Relaxed structures from a DFT study of an N dangling bond (backed by two Si) near the interface of Si3N4 on the polar faces of GaN

They can include metastable forms and reference structures, such as a clean host or a free molecule. Learned potentials proposed many of the starting structures, and made any amorphous part.

A reaction's end (Ga75H20N146Si50, net moment 1 μB), relaxed in HSE06:
291
Lattice="11.4786 0 0 -0.4415 11.4701 0 -0.2932 -0.2245 23.9293" pbc="T T T"
H 7.232 10.302 0.023
N 10.161 1.233 0.448
N 0.02 6.641 0.523
N 9.178 4.405 0.69
N 6.993 1.967 0.819
N 3.841 2.716 0.838
N 0.759 3.567 0.844
N 6.128 4.982 0.76
N 2.163 8.862 0.835
N 10.537 9.641 0.79
N 4.303 11.088 0.775
N 1.685 0.435 0.864
N 3.052 5.779 0.882
N 8.301 7.359 0.93
N 5.262 8.08 0.9
N 7.414 10.403 1.009
Ga 8.738 2.498 1.258
Ga 10.131 7.846 1.348
Ga 9.228 10.973 1.317
Ga 0.401 1.682 1.367
Ga 5.69 3.175 1.412
Ga 10.949 4.881 1.412
Ga 4.749 6.263 1.417
Ga 1.772 7.032 1.357
Ga 0.837 10.186 1.397
Ga 6.528 0.272 1.452
Ga 3.376 0.903 1.455
Ga 2.582 4.084 1.467
Ga 7.841 5.564 1.459
Ga 3.914 9.34 1.495
Ga 6.996 8.617 1.565
N 0.352 1.744 3.343
N 8.796 2.506 3.274
N 10.964 4.837 3.335
N 1.686 7.092 3.347
N 10.102 7.849 3.312
N 9.216 10.939 3.299
N 6.531 0.196 3.405
N 3.475 0.949 3.406
N 5.652 3.263 3.372
N 2.568 4.002 3.409
N 7.872 5.551 3.38
N 4.813 6.318 3.387
N 3.907 9.365 3.414
N 0.811 10.125 3.369
N 7 8.614 3.467
Ga 1.681 0.453 3.987
Ga 10.089 1.237 3.995
Ga 7.01 1.997 3.958
Ga 3.899 2.735 4.03
Ga 0.799 3.513 3.997
Ga 9.209 4.27 3.982
Ga 6.099 5.032 4.022
Ga 3.02 5.809 3.978
Ga -0.056 6.604 4.016
Ga 8.349 7.336 4.018
Ga 2.119 8.862 4.022
Ga 10.526 9.648 3.978
Ga 7.454 10.429 4.01
Ga 5.226 8.084 4.06
Ga 4.342 11.158 4.059
N 7.005 1.987 5.931
N 9.213 4.276 5.933
N 3.019 5.806 5.945
N 10.525 9.648 5.938
N 1.686 0.458 5.961
N 10.09 1.223 5.958
N 3.9 2.743 5.979
N 0.806 3.512 5.953
N 6.113 5.033 5.964
N -0.069 6.584 5.963
N 8.341 7.344 5.959
N 5.224 8.096 5.993
N 2.128 8.875 5.971
N 7.452 10.414 5.961
N 4.341 11.159 6.001
Ga 6.558 0.209 6.6
Ga 3.444 0.965 6.622
Ga 0.378 1.732 6.622
Ga 8.76 2.493 6.585
Ga 5.671 3.244 6.592
Ga 2.575 4.025 6.598
Ga 10.977 4.79 6.591
Ga 7.882 5.553 6.565
Ga 4.781 6.3 6.6
Ga 1.71 7.085 6.594
Ga 10.1 7.878 6.602
Ga 7.002 8.625 6.579
Ga 3.892 9.371 6.614
Ga 0.806 10.151 6.619
Ga 9.213 10.911 6.612
N 8.757 2.497 8.538
N 5.666 3.237 8.544
N 10.99 4.791 8.543
N 7.878 5.565 8.503
N 4.786 6.288 8.547
N 1.715 7.087 8.536
N 6.995 8.627 8.523
N 6.547 0.194 8.562
N 3.445 0.965 8.577
N 0.387 1.728 8.595
N 2.576 4.019 8.557
N 10.107 7.903 8.552
N 3.891 9.355 8.553
N 0.814 10.147 8.591
N 9.212 10.908 8.573
Ga 9.203 4.3 9.128
Ga -0.056 6.601 9.139
Ga 8.332 7.354 9.123
Ga 5.233 8.081 9.143
Ga 10.085 1.227 9.192
Ga 6.991 1.978 9.188
Ga 3.896 2.75 9.214
Ga 0.832 3.514 9.238
Ga 6.126 5.017 9.158
Ga 3.012 5.8 9.2
Ga 2.132 8.858 9.221
Ga 7.441 10.396 9.19
Ga 4.318 11.14 9.177
Ga 1.705 0.441 9.28
Ga 10.544 9.678 9.284
N 8.342 7.375 11.038
N 10.062 1.242 11.132
N 9.197 4.338 11.053
N 6.141 4.981 11.11
N 3.005 5.802 11.146
N -0.061 6.633 11.059
N 5.247 8.043 11.081
N 4.279 11.088 11.114
N 6.992 1.96 11.156
N 3.896 2.755 11.169
N 0.828 3.527 11.234
N 2.144 8.831 11.179
N 7.428 10.392 11.161
N 1.716 0.424 11.26
N 10.552 9.74 11.318
Ga 6.475 0.155 11.717
Ga 8.773 2.562 11.695
Ga 10.96 4.865 11.65
Ga 7.871 5.621 11.717
Ga 4.797 6.248 11.709
Ga 10.089 7.895 11.733
Ga 6.999 8.583 11.709
Ga 3.93 9.277 11.749
Ga 0.352 1.71 11.842
Ga 5.665 3.214 11.774
Ga 1.673 7.051 11.817
Ga 3.489 0.96 11.859
Ga 2.605 4.05 11.919
Ga 9.127 11 11.863
Ga 0.928 10.103 12.006
H 3.745 1.111 13.443
H 0.211 1.516 13.386
N 8.947 2.945 13.547
N 6.105 0.006 13.552
N 10.796 5.193 13.584
N 8.085 5.768 13.633
N 5.016 6.089 13.605
N 9.992 7.811 13.63
N 6.985 8.27 13.601
N 1.396 7.127 13.74
N 4.058 8.669 13.742
N 2.952 4.267 13.796
N 9.026 -0.006 13.936
N 5.576 3.123 13.873
H -0.015 4.53 14.004
N 1.564 9.81 13.96
H 6.546 3.375 14.091
Si 9.156 4.566 14.074
H 4.265 9.603 14.126
Si 8.402 7.407 14.157
Si 5.495 7.598 14.197
Si -0.223 6.829 14.261
Si 4.553 4.637 14.36
H 0.455 2.646 14.456
Si 2.381 8.334 14.481
H 9.32 10.969 14.487
Si 5.606 1.331 14.586
Si 6.96 11.177 14.621
Si 8.84 1.711 14.71
N 0.556 3.391 15.148
N 7.262 1.37 15.285
Si 2.179 3.9 15.265
Si 0.895 10.59 15.256
N 1.521 0.797 15.511
N 9.206 4.313 15.74
N 10.673 10.634 15.688
N 3.367 2.735 15.85
N 4.661 0.463 15.907
N 10.104 1.826 15.904
N 5.698 7.643 15.908
N 8.474 7.844 15.869
N 6.594 10.171 15.927
N -0.398 6.771 16.009
N 4.7 4.825 16.09
Si 10.616 3.448 16.162
N 2.808 8.04 16.17
Si -0.099 0.793 16.286
Si 3.019 1.174 16.284
H 9.046 5.1 16.351
N 1.95 5.244 16.392
Si 7.042 8.585 16.439
Si 9.815 7.573 16.912
Si 4.38 7.926 16.899
N 1.292 10.025 16.892
Si 5.281 10.865 16.919
Si 4.529 3.337 16.987
H 6.41 2.05 17.068
Si 0.488 5.728 17.134
Si 3.441 5.393 17.2
Si -0.357 10.19 17.31
N 4.253 9.576 17.519
N 11.066 4.196 17.605
Si 2.52 9.17 17.593
N 5.683 2.35 17.721
N 2.582 1.361 17.928
H 6.827 6.064 17.858
N -0.142 0.308 18.005
N 10.32 8.899 17.959
N 9.423 6.434 18.12
N 4.061 6.697 18.1
N 6.851 0.121 18.177
N 3.497 4.008 18.207
N 7.092 8.773 18.151
H 2.044 0.619 18.348
H 8.755 2.111 18.635
N 0.614 6.711 18.558
Si 7.95 5.99 18.807
Si 2.679 2.731 18.945
Si 7.38 10.363 18.88
Si 10.06 3.866 19.042
N 9.646 2.187 19.116
Si 5.897 1.275 19.155
N 8.358 4.418 19.338
N 2.109 8.849 19.316
Si 10.374 0.671 19.427
Si 10.607 6.475 19.396
N 8.992 10.654 19.508
Si 6.522 8.133 19.715
Si 10.147 9.289 19.664
Si 4.289 6.283 19.822
Si 1.594 7.268 19.88
N 4.983 -0.08 19.954
N 1.329 3.044 19.99
N 3.845 2.278 20.101
N 10.928 4.933 20.078
N 5.44 4.904 20.177
N 7.548 6.889 20.245
N 2.58 5.893 20.292
N 4.917 7.921 20.265
N 6.65 9.758 20.317
N 6.406 2.472 20.367
Si 7.118 4.033 20.437
N 9.996 7.744 20.383
N 2.148 0.317 20.514
Si 1.126 4.682 20.634
N -0.016 9.914 20.577
Si 1.714 10.049 20.583
Si 3.78 0.724 20.798
Si 4.904 3.361 20.754
Si 4.792 9.736 20.8
N 10.997 0.946 21.14
Si 1.142 1.605 21.057
H -0.371 10.727 21.09
N 0.604 7.229 21.382
Si 8.713 7.372 21.488
N 3.147 9.872 21.669
Si 7.273 10.094 21.915
N 8.377 0.279 22.152
N 7.36 4.291 22.176
N 0.769 4.832 22.345
N 8.217 8.747 22.319
N 4.514 3.629 22.409
N 9.522 6.009 22.365
N 5.539 10.143 22.4
H 7.573 0.825 22.476
N 4.08 0.933 22.474
Si 9.813 1.256 22.508
N 1.678 2.3 22.548
N 10.121 3.03 22.534
H 5.49 6.113 22.561
Si -0.209 6.228 22.617
Si 8.96 4.379 22.846
Si 5.783 4.715 22.938
Si 3.429 2.399 23.047
Si 4.058 10.822 22.954
Si 0.381 3.348 23.054
H 1.925 8.66 23.745
H 10.191 9.398 23.7
H 5.01 7.91 23.812
H 7.953 7.29 23.85
